Relaxed crystal structures

InMo3S3 (P63/m), relaxed in r2SCAN:
{"group": "P6_3/m", "cell": {"a": 8.713, "c": 4.432}, "sites": [["In", "2c", "1/3", "2/3", 0.25], ["Mo", "6h", 0.0379, 0.1911, 0.25], ["S", "6h", 0.3606, 0.2865, 0.25]]}

ZnIn2Te4 (I-4), relaxed in r2SCAN:
{"group": "I-4", "cell": {"a": 6.209, "c": 12.471}, "sites": [["Zn", "2a", 0, 0, 0], ["In", "2b", 0, 0, 0.5], ["In", "2c", 0, 0.5, 0.25], ["Te", "8g", 0.2618, 0.2169, 0.131]]}

InAlTe2 (I4/mcm), relaxed in r2SCAN:
{"group": "I4/mcm", "cell": {"a": 8.614, "c": 6.749}, "sites": [["In", "4a", 0, 0, 0.25], ["Al", "4b", 0, 0.5, 0.25], ["Te", "8h", 0.1669, 0.6669, 0]]}

CdIn2Te4 (I-4), relaxed in r2SCAN:
{"group": "I-4", "cell": {"a": 6.362, "c": 12.578}, "sites": [["Cd", "2a", 0, 0, 0], ["In", "2b", 0, 0, 0.5], ["In", "2c", 0, 0.5, 0.25], ["Te", "8g", 0.2728, 0.2321, 0.1362]]}

BeInAlTe4 (I-4), relaxed in r2SCAN:
{"group": "I-4", "cell": {"a": 5.926, "c": 12.29}, "sites": [["Be", "2a", 0, 0, 0], ["Al", "2b", 0, 0, 0.5], ["In", "2c", 0, 0.5, 0.25], ["Te", "8g", 0.263, 0.2136, 0.1202]]}

BeInAlTe4 (I-4), relaxed in r2SCAN:
{"group": "I-4", "cell": {"a": 6.043, "c": 11.833}, "sites": [["Be", "2a", 0, 0, 0], ["In", "2b", 0, 0, 0.5], ["Al", "2c", 0, 0.5, 0.25], ["Te", "8g", 0.2354, 0.2153, 0.1313]]}

CdInAlTe4 (I-4), relaxed in r2SCAN:
{"group": "I-4", "cell": {"a": 6.249, "c": 12.363}, "sites": [["Cd", "2a", 0, 0, 0], ["Al", "2b", 0, 0, 0.5], ["In", "2c", 0, 0.5, 0.25], ["Te", "8g", 0.2866, 0.2436, 0.1307]]}

InAl3Te6 (P1), relaxed in r2SCAN:
{"group": "P1", "cell": {"a": 7.485, "b": 7.439, "c": 8.157, "alpha": 90.54, "beta": 63.58, "gamma": 120.01}, "sites": [["In", "1a", 0.333, 0.667, 0], ["Al", "1a", 0.6544, 0.3581, 0.009], ["Al", "1a", 0.6393, 0.1669, 0.5174], ["Al", "1a", 0.3144, 0.5276, 0.5083], ["Te", "1a", 0.7205, 0.8866, 0.3836], ["Te", "1a", 0.0395, 0.556, 0.4028], ["Te", "1a", 0.3864, 0.2173, 0.3903], ["Te", "1a", 0.7699, 0.7276, 0.8647], ["Te", "1a", 0.3751, 0.0587, 0.8969], ["Te", "1a", 0.0395, 0.3427, 0.8847]]}

CdInAlTe4 (Pc), relaxed in r2SCAN:
{"group": "Pn", "cell": {"a": 8.799, "b": 7.601, "c": 7.249, "beta": 90.34}, "sites": [["Cd", "2a", 0.25, 0.3439, 0], ["Al", "2a", 0.751, 0.3289, 0.0004], ["In", "2a", -0.001, 0.8263, 0.001], ["Te", "2a", 0.2279, 0.3417, 0.3936], ["Te", "2a", 0.7736, 0.3069, 0.3639], ["Te", "2a", 0.012, 0.8513, 0.3897], ["Te", "2a", 0.4869, 0.8291, 0.3513]]}

CdInAlTe4 (I-4), relaxed in r2SCAN:
{"group": "I-4", "cell": {"a": 6.149, "c": 12.74}, "sites": [["In", "2a", 0, 0, 0], ["Al", "2b", 0, 0, 0.5], ["Cd", "2c", 0, 0.5, 0.25], ["Te", "8g", 0.2875, 0.2391, 0.1293]]}

CdInAlTe4 (Pc), relaxed in r2SCAN:
{"group": "Pn", "cell": {"a": 8.96, "b": 7.535, "c": 7.249, "beta": 90.06}, "sites": [["Cd", "2a", 0.25, 0.3298, 0], ["In", "2a", 0.7544, 0.3263, 0.0006], ["Al", "2a", 0.0026, 0.8235, -0.0017], ["Te", "2a", 0.2466, 0.3154, 0.394], ["Te", "2a", 0.7595, 0.3081, 0.3902], ["Te", "2a", 0.0041, 0.8541, 0.3612], ["Te", "2a", 0.5003, 0.8554, 0.3493]]}
